Relaxed structures from a DFT study of Co substituting for Al at the Σ5 (310)[001] symmetric tilt grain boundary in CsCl-type RuAl

They can include metastable forms and reference structures, such as a clean host or a free molecule. Learned potentials proposed many of the starting structures, and made any amorphous part.

A periodic cell (Al77CoRu78, net moment 3.5 μB), relaxed in r2SCAN with the first 24 atoms held:
156
Lattice="8.9491 0 0 0 9.4332 0 0 0 25.0331" pbc="T T T"
Ru 1.492 8.683 0.612
Ru 4.475 8.683 0.612
Ru 7.458 8.683 0.612
Al 0 4.099 0.861
Al 2.983 4.099 0.861
Al 5.966 4.099 0.861
Ru 1.492 5.923 1.692
Ru 4.475 5.923 1.692
Ru 7.458 5.923 1.692
Al 0 0.98 1.961
Al 2.983 0.98 1.961
Al 5.966 0.98 1.961
Al 0 8.631 23.527
Al 2.983 8.631 23.527
Al 5.966 8.631 23.527
Ru 1.492 3.82 23.87
Ru 4.475 3.82 23.87
Ru 7.458 3.82 23.87
Al 0 1.786 24.472
Al 2.983 1.786 24.472
Al 5.966 1.786 24.472
Ru 0 6.539 24.729
Ru 2.983 6.539 24.729
Ru 5.966 6.539 24.729
Ru 1.491 2.959 2.542
Ru 4.475 2.959 2.54
Ru 7.458 2.959 2.542
Al 0 7.749 2.638
Al 2.982 7.749 2.635
Al 5.968 7.749 2.635
Al 0 4.812 3.62
Al 2.982 4.811 3.618
Al 5.968 4.811 3.618
Ru 1.492 0.104 3.688
Ru 4.475 0.1 3.686
Ru 7.457 0.103 3.688
Al 0.001 2.03 4.537
Al 2.985 2.031 4.534
Al 5.966 2.031 4.534
Ru 1.493 6.715 4.494
Ru 4.475 6.715 4.49
Ru 7.456 6.715 4.494
Ru 1.492 3.872 5.482
Ru 4.475 3.874 5.478
Ru 7.458 3.872 5.482
Al 0 8.547 5.546
Al 2.981 8.549 5.549
Al 5.969 8.549 5.549
Ru 1.495 1.042 6.43
Ru 4.476 1.039 6.425
Ru 7.456 1.042 6.43
Al 0.001 5.786 6.38
Al 2.981 5.786 6.377
Al 5.971 5.786 6.377
Al 0.001 2.893 7.373
Al 2.999 2.895 7.373
Al 5.953 2.896 7.373
Ru 1.493 7.616 7.417
Ru 4.476 7.618 7.405
Ru 7.458 7.616 7.417
Ru 4.476 4.818 8.243
Al 0.002 0.103 8.273
Al 2.996 0.11 8.29
Al 5.957 0.111 8.29
Ru 1.49 4.801 8.255
Ru 7.463 4.801 8.255
Ru 1.481 1.964 9.333
Ru 7.472 1.963 9.332
Al 0.002 6.589 9.296
Al 2.99 6.6 9.291
Al 5.962 6.6 9.291
Ru 4.477 1.981 9.359
Al 2.985 3.935 10.015
Al 5.968 3.935 10.015
Al 0.002 3.924 10.055
Ru 1.48 8.49 10.165
Ru 4.477 8.489 10.179
Ru 7.474 8.489 10.165
Al 2.969 0.807 11.021
Al 5.986 0.807 11.02
Co 0.002 0.852 10.977
Ru 1.496 5.633 11.336
Ru 4.476 5.613 11.335
Ru 7.457 5.633 11.338
Al 2.991 7.651 11.945
Al 5.962 7.651 11.945
Al 0.002 7.688 11.961
Ru 2.995 2.904 12.218
Ru 5.955 2.904 12.217
Ru 0.003 2.844 12.271
Ru 4.478 0.727 13.13
Ru 1.457 0.76 13.12
Ru 7.498 0.761 13.12
Al 2.993 5.344 13.373
Al 5.96 5.343 13.373
Al 0.003 5.35 13.368
Ru 1.495 3.526 14.222
Ru 4.476 3.51 14.223
Ru 7.458 3.526 14.221
Al 0.003 8.45 14.487
Al 2.985 8.451 14.475
Al 5.969 8.452 14.474
Al 2.983 1.681 15.145
Al 5.971 1.682 15.145
Ru 1.496 6.476 15.059
Ru 4.477 6.474 15.072
Ru 7.458 6.476 15.058
Al 0.002 1.692 15.171
Al 0.002 4.632 16.145
Al 2.987 4.632 16.147
Al 5.966 4.632 16.147
Ru 1.496 9.334 16.201
Ru 4.477 9.331 16.202
Ru 7.458 9.334 16.201
Ru 1.497 2.723 17.008
Ru 4.476 2.718 17.002
Ru 7.457 2.723 17.008
Al 0.002 7.404 17.055
Al 2.984 7.405 17.057
Al 5.969 7.405 17.057
Ru 1.493 5.564 18.012
Ru 4.476 5.564 18.013
Ru 7.46 5.564 18.011
Al 0.002 0.885 18.064
Al 2.985 0.884 18.065
Al 5.968 0.884 18.065
Al 0.001 3.64 18.889
Al 2.986 3.64 18.89
Al 5.965 3.64 18.89
Ru 1.492 8.394 18.946
Ru 4.476 8.394 18.947
Ru 7.459 8.394 18.946
Ru 1.492 1.811 19.927
Ru 4.475 1.81 19.928
Ru 7.458 1.811 19.927
Al 0.001 6.546 19.911
Al 2.984 6.546 19.911
Al 5.967 6.546 19.911
Ru 1.492 4.61 20.76
Ru 4.475 4.61 20.761
Ru 7.458 4.61 20.76
Al 0.001 9.32 20.817
Al 2.983 9.319 20.817
Al 5.967 9.319 20.817
Al 0.001 2.827 21.817
Al 2.983 2.827 21.817
Al 5.967 2.827 21.817
Ru 1.492 7.45 21.87
Ru 7.458 7.45 21.87
Ru 4.475 7.45 21.869
Al 0 5.488 22.532
Al 2.983 5.488 22.532
Al 5.967 5.488 22.532
Ru 1.492 0.954 22.699
Ru 4.475 0.954 22.699
Ru 7.458 0.953 22.699

A slab (Al77CoRu78, net moment 8 μB), relaxed in r2SCAN with the first 24 atoms held:
156
Lattice="8.9491 0 0 0 9.4332 0 0 0 37.64" pbc="T T F"
Al 0.002 8.624 17.707
Al 2.985 8.624 17.707
Al 5.968 8.624 17.707
Ru 1.493 3.805 18.046
Ru 4.476 3.805 18.046
Ru 7.459 3.805 18.046
Al 0.002 1.776 18.647
Al 2.985 1.776 18.647
Al 5.968 1.776 18.647
Ru 0.002 6.536 18.913
Ru 2.985 6.536 18.913
Ru 5.968 6.536 18.913
Ru 1.493 8.679 19.827
Ru 4.476 8.679 19.827
Ru 7.459 8.679 19.827
Al 0.002 4.094 20.071
Al 2.985 4.094 20.071
Al 5.968 4.094 20.071
Ru 1.493 5.921 20.908
Ru 4.476 5.921 20.908
Ru 7.459 5.921 20.908
Al 0.002 0.979 21.171
Al 2.985 0.979 21.171
Al 5.968 0.979 21.171
Ru 0.005 2.754 6.496
Ru 2.988 2.751 6.495
Ru 5.97 2.754 6.496
Ru 1.495 0.964 7.484
Ru 4.48 0.964 7.484
Ru 7.462 0.966 7.484
Al 0.003 5.383 7.598
Al 2.986 5.383 7.596
Al 5.969 5.383 7.597
Ru 1.495 3.552 8.397
Ru 4.477 3.552 8.397
Ru 7.461 3.552 8.398
Al 0.003 8.407 8.424
Al 2.986 8.408 8.424
Al 5.97 8.407 8.424
Ru 1.495 6.485 9.228
Ru 4.478 6.485 9.228
Ru 7.461 6.485 9.229
Al 0.003 1.701 9.443
Al 2.986 1.7 9.443
Al 5.969 1.701 9.443
Al 0.003 4.644 10.338
Al 2.986 4.644 10.338
Al 5.968 4.644 10.338
Ru 1.495 9.275 10.315
Ru 4.478 9.275 10.315
Ru 7.461 9.275 10.314
Ru 1.494 2.732 11.223
Ru 4.477 2.732 11.223
Ru 7.46 2.733 11.223
Al 0.003 7.4 11.211
Al 2.986 7.4 11.212
Al 5.969 7.4 11.211
Al 0.003 0.842 12.195
Al 2.986 0.841 12.195
Al 5.969 0.842 12.195
Ru 1.494 5.556 12.201
Ru 4.477 5.556 12.201
Ru 7.46 5.555 12.2
Al 0.002 3.637 13.101
Al 2.985 3.637 13.101
Al 5.968 3.637 13.101
Ru 1.494 8.379 13.116
Ru 4.477 8.379 13.116
Ru 7.46 8.379 13.116
Ru 1.493 1.782 14.085
Ru 4.477 1.782 14.085
Ru 7.46 1.782 14.085
Al 0.002 6.535 14.093
Al 2.985 6.535 14.093
Al 5.968 6.535 14.093
Ru 1.493 4.602 14.955
Ru 4.476 4.601 14.955
Ru 7.459 4.601 14.955
Al 0.002 9.305 14.993
Al 2.985 9.305 14.993
Al 5.968 9.305 14.993
Al 0.002 2.809 15.983
Al 2.985 2.809 15.983
Al 5.968 2.809 15.983
Ru 1.493 7.439 16.049
Ru 4.476 7.439 16.049
Ru 7.459 7.439 16.049
Al 0.002 5.479 16.721
Al 2.985 5.479 16.721
Al 5.968 5.479 16.721
Ru 1.494 0.942 16.872
Ru 4.476 0.942 16.872
Ru 7.46 0.942 16.873
Ru 1.493 2.961 21.762
Ru 4.476 2.959 21.756
Ru 7.46 2.961 21.763
Al 0.001 7.742 21.86
Al 2.985 7.743 21.858
Al 5.967 7.743 21.858
Al 0.001 4.819 22.833
Al 2.984 4.818 22.831
Al 5.968 4.818 22.831
Ru 1.492 0.105 22.895
Ru 4.476 0.103 22.893
Ru 7.46 0.104 22.894
Ru 1.495 6.716 23.723
Ru 4.476 6.714 23.721
Ru 7.456 6.716 23.724
Al 0.002 2.026 23.756
Al 2.987 2.024 23.752
Al 5.966 2.024 23.753
Ru 1.496 3.869 24.698
Ru 4.476 3.873 24.689
Ru 7.456 3.869 24.698
Al 2.983 8.561 24.748
Al 5.969 8.562 24.747
Al 0.002 8.559 24.75
Ru 1.495 1.036 25.649
Ru 4.476 1.038 25.648
Ru 7.459 1.036 25.65
Al 0.003 5.776 25.601
Al 2.982 5.783 25.612
Al 5.971 5.782 25.612
Al 0.003 2.917 26.585
Al 2.989 2.905 26.584
Al 5.965 2.905 26.584
Ru 1.476 7.631 26.628
Ru 4.477 7.644 26.596
Ru 7.478 7.631 26.628
Al 0.004 0.097 27.538
Al 2.987 0.089 27.533
Al 5.968 0.089 27.532
Ru 1.484 4.822 27.481
Ru 4.477 4.795 27.455
Ru 7.47 4.821 27.48
Ru 1.495 2.016 28.539
Ru 4.478 2.01 28.547
Ru 7.461 2.015 28.539
Co 0.003 6.631 28.472
Al 3.01 6.658 28.451
Al 5.945 6.657 28.451
Al 2.994 3.889 29.339
Al 5.962 3.89 29.339
Al 0.003 3.882 29.362
Ru 1.496 8.546 29.471
Ru 7.46 8.546 29.47
Ru 4.479 8.563 29.496
Al 0.003 0.93 30.158
Al 2.981 0.945 30.162
Al 5.975 0.945 30.163
Ru 1.501 5.688 30.299
Ru 4.478 5.671 30.345
Ru 7.456 5.688 30.298
Al 0.003 7.448 31.132
Al 2.987 7.448 31.139
Al 5.969 7.446 31.139

A slab (Al77CoRu78, net moment 8.2 μB), relaxed in r2SCAN with the first 24 atoms held:
156
Lattice="8.9491 0 0 0 9.4332 0 0 0 37.64" pbc="T T F"
Al 0.002 8.624 17.707
Al 2.985 8.624 17.707
Al 5.968 8.624 17.707
Ru 1.493 3.805 18.046
Ru 4.476 3.805 18.046
Ru 7.459 3.805 18.046
Al 0.002 1.776 18.647
Al 2.985 1.776 18.647
Al 5.968 1.776 18.647
Ru 0.002 6.536 18.913
Ru 2.985 6.536 18.913
Ru 5.968 6.536 18.913
Ru 1.493 8.679 19.827
Ru 4.476 8.679 19.827
Ru 7.459 8.679 19.827
Al 0.002 4.094 20.071
Al 2.985 4.094 20.071
Al 5.968 4.094 20.071
Ru 1.493 5.921 20.908
Ru 4.476 5.921 20.908
Ru 7.459 5.921 20.908
Al 0.002 0.979 21.171
Al 2.985 0.979 21.171
Al 5.968 0.979 21.171
Ru 0.004 2.733 6.54
Ru 2.99 2.776 6.5
Ru 5.967 2.777 6.5
Ru 1.538 0.966 7.516
Ru 4.478 0.98 7.482
Ru 7.416 0.966 7.517
Al 0.002 5.371 7.611
Al 2.979 5.383 7.598
Al 5.976 5.382 7.597
Ru 1.5 3.547 8.429
Ru 7.454 3.546 8.43
Ru 4.476 3.562 8.402
Al 0.002 8.403 8.399
Al 3.005 8.396 8.415
Al 5.949 8.397 8.416
Ru 1.497 6.496 9.234
Ru 4.478 6.477 9.232
Ru 7.458 6.495 9.235
Co 0.003 1.661 9.425
Al 3.011 1.709 9.454
Al 5.942 1.709 9.455
Al 2.986 4.646 10.349
Al 5.967 4.646 10.349
Al 0.002 4.663 10.339
Ru 1.483 9.294 10.297
Ru 4.477 9.266 10.32
Ru 7.471 9.294 10.297
Ru 1.467 2.72 11.199
Ru 4.477 2.736 11.239
Ru 7.485 2.72 11.199
Al 0.002 7.401 11.215
Al 2.991 7.392 11.217
Al 5.963 7.392 11.217
Al 0.002 0.832 12.212
Al 2.986 0.843 12.197
Al 5.968 0.843 12.197
Ru 1.495 5.549 12.203
Ru 7.458 5.549 12.203
Ru 4.476 5.552 12.208
Al 0.002 3.637 13.103
Al 2.981 3.636 13.105
Al 5.971 3.637 13.105
Ru 1.498 8.374 13.108
Ru 4.476 8.38 13.12
Ru 7.455 8.374 13.107
Ru 1.495 1.784 14.084
Ru 4.476 1.782 14.087
Ru 7.458 1.785 14.083
Al 0.002 6.536 14.091
Al 2.986 6.534 14.096
Al 5.966 6.534 14.095
Ru 1.492 4.602 14.958
Ru 4.476 4.601 14.959
Ru 7.46 4.602 14.958
Al 0.002 9.305 14.989
Al 2.984 9.306 14.993
Al 5.969 9.306 14.993
Al 0.002 2.808 15.984
Al 2.985 2.809 15.985
Al 5.967 2.809 15.985
Ru 1.493 7.442 16.043
Ru 7.46 7.442 16.043
Ru 4.476 7.44 16.051
Al 0.002 5.482 16.722
Al 2.983 5.481 16.721
Al 5.969 5.481 16.721
Ru 1.493 0.943 16.871
Ru 4.476 0.942 16.874
Ru 7.46 0.943 16.871
Ru 1.493 2.96 21.758
Ru 4.476 2.96 21.757
Ru 7.46 2.959 21.758
Al 0.001 7.744 21.859
Al 2.985 7.744 21.86
Al 5.967 7.744 21.86
Al 0.002 4.818 22.831
Al 2.985 4.818 22.831
Al 5.968 4.818 22.831
Ru 1.493 0.104 22.896
Ru 4.476 0.104 22.896
Ru 7.459 0.104 22.896
Ru 1.493 6.716 23.721
Ru 4.476 6.716 23.721
Ru 7.459 6.716 23.721
Al 0.002 2.025 23.753
Al 2.985 2.025 23.753
Al 5.968 2.025 23.753
Ru 1.494 3.871 24.693
Ru 4.477 3.871 24.693
Ru 7.46 3.871 24.693
Al 0.002 8.561 24.753
Al 2.985 8.561 24.753
Al 5.968 8.561 24.753
Al 0.003 5.782 25.607
Al 2.986 5.782 25.607
Al 5.969 5.782 25.607
Ru 1.494 1.042 25.653
Ru 4.477 1.042 25.653
Ru 7.46 1.042 25.653
Al 0.003 2.914 26.589
Al 2.986 2.914 26.589
Al 5.969 2.914 26.589
Ru 1.494 7.639 26.612
Ru 4.477 7.639 26.612
Ru 7.46 7.639 26.612
Al 0.004 0.091 27.541
Al 2.987 0.091 27.541
Al 5.97 0.091 27.541
Ru 1.495 4.809 27.464
Ru 4.478 4.809 27.464
Ru 7.461 4.809 27.464
Ru 1.496 2.013 28.548
Ru 4.479 2.013 28.548
Ru 7.462 2.013 28.548
Al 0.003 6.653 28.464
Al 2.986 6.653 28.464
Al 5.969 6.653 28.464
Al 0.004 3.894 29.334
Al 2.986 3.894 29.334
Al 5.97 3.894 29.334
Ru 1.496 8.554 29.495
Ru 4.479 8.554 29.496
Ru 7.462 8.554 29.496
Al 0.003 0.944 30.169
Al 2.986 0.944 30.169
Al 5.969 0.944 30.169
Ru 1.496 5.667 30.341
Ru 4.479 5.667 30.341
Ru 7.462 5.667 30.341
Al 0.003 7.44 31.14
Al 2.986 7.44 31.14
Al 5.969 7.44 31.14

A slab (Al77CoRu78, net moment 8.3 μB), relaxed in r2SCAN with the first 24 atoms held:
156
Lattice="8.9491 0 0 0 9.4332 0 0 0 37.64" pbc="T T F"
Al 0.002 8.624 17.707
Al 2.985 8.624 17.707
Al 5.968 8.624 17.707
Ru 1.493 3.805 18.046
Ru 4.476 3.805 18.046
Ru 7.459 3.805 18.046
Al 0.002 1.776 18.647
Al 2.985 1.776 18.647
Al 5.968 1.776 18.647
Ru 0.002 6.536 18.913
Ru 2.985 6.536 18.913
Ru 5.968 6.536 18.913
Ru 1.493 8.679 19.827
Ru 4.476 8.679 19.827
Ru 7.459 8.679 19.827
Al 0.002 4.094 20.071
Al 2.985 4.094 20.071
Al 5.968 4.094 20.071
Ru 1.493 5.921 20.908
Ru 4.476 5.921 20.908
Ru 7.459 5.921 20.908
Al 0.002 0.979 21.171
Al 2.985 0.979 21.171
Al 5.968 0.979 21.171
Ru 0.004 2.755 6.495
Ru 2.987 2.754 6.495
Ru 5.97 2.754 6.495
Ru 1.495 0.966 7.483
Ru 4.479 0.966 7.483
Ru 7.462 0.966 7.483
Al 0.002 5.384 7.596
Al 2.985 5.384 7.596
Al 5.968 5.384 7.596
Ru 1.494 3.552 8.397
Ru 4.477 3.552 8.397
Ru 7.46 3.552 8.397
Al 0.003 8.408 8.424
Al 2.986 8.408 8.424
Al 5.969 8.408 8.424
Ru 1.495 6.486 9.228
Ru 4.478 6.486 9.228
Ru 7.461 6.486 9.228
Al 0.003 1.701 9.443
Al 2.986 1.701 9.443
Al 5.969 1.701 9.443
Al 0.002 4.644 10.338
Al 2.985 4.644 10.338
Al 5.968 4.644 10.338
Ru 1.494 9.275 10.314
Ru 4.478 9.275 10.314
Ru 7.46 9.275 10.314
Ru 1.494 2.733 11.223
Ru 4.477 2.733 11.223
Ru 7.46 2.733 11.223
Al 0.003 7.4 11.211
Al 2.986 7.4 11.211
Al 5.969 7.4 11.211
Al 0.002 0.842 12.195
Al 2.985 0.842 12.195
Al 5.969 0.842 12.195
Ru 1.494 5.556 12.2
Ru 4.477 5.556 12.2
Ru 7.46 5.556 12.2
Al 0.002 3.638 13.101
Al 2.985 3.638 13.101
Al 5.968 3.638 13.101
Ru 1.494 8.379 13.116
Ru 4.477 8.379 13.116
Ru 7.46 8.379 13.116
Ru 1.493 1.782 14.085
Ru 4.476 1.782 14.085
Ru 7.459 1.782 14.085
Al 0.002 6.535 14.093
Al 2.985 6.535 14.093
Al 5.968 6.535 14.093
Ru 1.493 4.602 14.955
Ru 4.476 4.602 14.955
Ru 7.459 4.602 14.955
Al 0.002 9.306 14.993
Al 2.985 9.305 14.993
Al 5.968 9.305 14.993
Al 0.002 2.809 15.983
Al 2.985 2.809 15.983
Al 5.968 2.809 15.983
Ru 1.493 7.44 16.048
Ru 4.476 7.44 16.048
Ru 7.459 7.44 16.048
Al 0.002 5.479 16.721
Al 2.985 5.479 16.721
Al 5.968 5.479 16.721
Ru 1.494 0.942 16.872
Ru 4.476 0.942 16.872
Ru 7.46 0.942 16.872
Ru 1.493 2.961 21.762
Ru 4.476 2.959 21.756
Ru 7.46 2.96 21.762
Al 0.001 7.742 21.861
Al 2.983 7.743 21.86
Al 5.969 7.743 21.86
Al 0.001 4.817 22.834
Al 2.984 4.818 22.83
Al 5.968 4.818 22.83
Ru 1.493 0.103 22.895
Ru 4.476 0.104 22.894
Ru 7.459 0.104 22.896
Ru 1.492 6.712 23.725
Ru 4.476 6.714 23.719
Ru 7.46 6.713 23.725
Al 0.002 2.026 23.755
Al 2.983 2.025 23.753
Al 5.971 2.025 23.753
Ru 1.496 3.877 24.698
Ru 4.477 3.869 24.685
Ru 7.457 3.877 24.7
Al 2.986 8.561 24.746
Al 5.967 8.561 24.747
Al 0.002 8.561 24.753
Al 0.003 5.772 25.619
Al 2.993 5.772 25.612
Al 5.96 5.773 25.612
Ru 1.497 1.038 25.655
Ru 4.477 1.042 25.651
Ru 7.457 1.038 25.655
Al 0.003 2.909 26.565
Al 2.992 2.921 26.579
Al 5.963 2.921 26.579
Ru 1.5 7.629 26.601
Ru 4.476 7.638 26.6
Ru 7.454 7.628 26.601
Al 0.003 0.08 27.53
Al 2.995 0.079 27.534
Al 5.96 0.078 27.534
Ru 1.476 4.791 27.518
Ru 4.477 4.8 27.483
Ru 7.479 4.791 27.517
Al 0.003 6.691 28.436
Al 2.999 6.665 28.45
Al 5.955 6.666 28.448
Ru 1.49 2.013 28.518
Ru 4.479 2.008 28.544
Ru 7.466 2.014 28.52
Co 0.004 3.867 29.352
Al 2.978 3.87 29.371
Al 5.977 3.87 29.372
Ru 1.495 8.565 29.49
Ru 4.478 8.553 29.509
Ru 7.461 8.565 29.49
Al 2.979 0.947 30.157
Al 5.976 0.947 30.157
Al 0.004 0.975 30.165
Ru 1.461 5.666 30.297
Ru 4.478 5.661 30.343
Ru 7.495 5.666 30.292
Al 2.977 7.432 31.135
Al 5.98 7.431 31.135
Al 0.002 7.463 31.132

A slab (Al77CoRu78, net moment 8 μB), relaxed in r2SCAN with the first 24 atoms held:
156
Lattice="8.9491 0 0 0 9.4332 0 0 0 37.64" pbc="T T F"
Al 0.002 8.624 17.707
Al 2.985 8.624 17.707
Al 5.968 8.624 17.707
Ru 1.493 3.805 18.046
Ru 4.476 3.805 18.046
Ru 7.459 3.805 18.046
Al 0.002 1.776 18.647
Al 2.985 1.776 18.647
Al 5.968 1.776 18.647
Ru 0.002 6.536 18.913
Ru 2.985 6.536 18.913
Ru 5.968 6.536 18.913
Ru 1.493 8.679 19.827
Ru 4.476 8.679 19.827
Ru 7.459 8.679 19.827
Al 0.002 4.094 20.071
Al 2.985 4.094 20.071
Al 5.968 4.094 20.071
Ru 1.493 5.921 20.908
Ru 4.476 5.921 20.908
Ru 7.459 5.921 20.908
Al 0.002 0.979 21.171
Al 2.985 0.979 21.171
Al 5.968 0.979 21.171
Ru 0.004 2.754 6.495
Ru 2.987 2.753 6.494
Ru 5.971 2.754 6.494
Ru 1.495 0.966 7.483
Ru 4.479 0.966 7.483
Ru 7.462 0.966 7.483
Al 0.002 5.383 7.596
Al 2.986 5.383 7.596
Al 5.968 5.383 7.596
Ru 1.494 3.552 8.396
Ru 4.477 3.552 8.396
Ru 7.46 3.552 8.397
Al 0.002 8.408 8.423
Al 2.986 8.408 8.423
Al 5.969 8.408 8.423
Ru 1.495 6.486 9.228
Ru 4.478 6.486 9.227
Ru 7.461 6.486 9.228
Al 0.003 1.701 9.443
Al 2.986 1.701 9.442
Al 5.969 1.701 9.443
Al 0.003 4.644 10.338
Al 2.985 4.644 10.338
Al 5.968 4.644 10.338
Ru 1.494 9.275 10.314
Ru 4.477 9.275 10.314
Ru 7.46 9.275 10.314
Ru 1.494 2.733 11.223
Ru 4.476 2.733 11.223
Ru 7.46 2.733 11.223
Al 0.002 7.4 11.211
Al 2.985 7.4 11.211
Al 5.968 7.4 11.211
Al 0.002 0.842 12.194
Al 2.985 0.842 12.195
Al 5.968 0.842 12.194
Ru 1.494 5.556 12.2
Ru 4.477 5.556 12.2
Ru 7.46 5.556 12.2
Al 0.002 3.637 13.1
Al 2.985 3.637 13.1
Al 5.968 3.637 13.1
Ru 1.494 8.379 13.115
Ru 4.477 8.379 13.115
Ru 7.46 8.379 13.115
Ru 1.493 1.782 14.085
Ru 4.476 1.782 14.085
Ru 7.459 1.782 14.085
Al 0.002 6.535 14.093
Al 2.985 6.535 14.093
Al 5.968 6.535 14.093
Ru 1.493 4.601 14.955
Ru 4.476 4.602 14.955
Ru 7.459 4.601 14.955
Al 0.002 9.305 14.993
Al 2.985 9.305 14.993
Al 5.968 9.305 14.993
Al 0.002 2.809 15.983
Al 2.985 2.809 15.983
Al 5.968 2.809 15.983
Ru 1.493 7.439 16.048
Ru 4.476 7.439 16.049
Ru 7.459 7.439 16.049
Al 0.002 5.479 16.721
Al 2.985 5.479 16.721
Al 5.968 5.479 16.721
Ru 1.494 0.942 16.872
Ru 4.476 0.942 16.872
Ru 7.46 0.942 16.872
Ru 1.493 2.96 21.757
Ru 4.476 2.96 21.758
Ru 7.459 2.96 21.757
Al 0.001 7.742 21.86
Al 2.984 7.743 21.859
Al 5.968 7.743 21.86
Al 0.002 4.818 22.835
Al 2.985 4.816 22.834
Al 5.968 4.816 22.834
Ru 1.492 0.104 22.894
Ru 4.476 0.104 22.893
Ru 7.46 0.104 22.894
Ru 1.494 6.716 23.723
Ru 4.476 6.713 23.721
Ru 7.457 6.715 23.724
Al 0.002 2.026 23.754
Al 2.984 2.025 23.754
Al 5.97 2.025 23.753
Ru 1.494 3.87 24.698
Ru 4.477 3.869 24.695
Ru 7.458 3.87 24.698
Al 2.986 8.563 24.747
Al 5.968 8.563 24.747
Al 0.001 8.561 24.751
Ru 4.477 1.042 25.65
Al 0.003 5.777 25.608
Al 2.988 5.776 25.613
Al 5.966 5.776 25.613
Ru 1.493 1.04 25.652
Ru 7.461 1.041 25.652
Al 0.003 2.912 26.592
Al 2.986 2.908 26.596
Al 5.969 2.909 26.596
Ru 1.5 7.641 26.607
Ru 4.477 7.64 26.602
Ru 7.454 7.641 26.607
Al 0.004 0.085 27.535
Al 2.993 0.094 27.533
Al 5.963 0.094 27.533
Ru 1.495 4.804 27.477
Ru 4.477 4.795 27.479
Ru 7.46 4.805 27.478
Al 3.007 6.649 28.447
Al 5.947 6.649 28.447
Al 0.004 6.663 28.423
Ru 1.49 1.996 28.551
Ru 4.478 2.009 28.558
Ru 7.466 1.995 28.551
Al 0.003 3.886 29.333
Al 2.98 3.885 29.358
Al 5.975 3.884 29.357
Ru 1.497 8.52 29.489
Ru 4.478 8.547 29.494
Ru 7.46 8.52 29.486
Al 0.003 0.912 30.184
Al 2.981 0.928 30.163
Al 5.974 0.928 30.163
Ru 1.471 5.723 30.309
Ru 7.486 5.723 30.31
Ru 4.479 5.683 30.36
Co 0.003 7.499 31.207
Al 2.973 7.464 31.177
Al 5.984 7.465 31.176
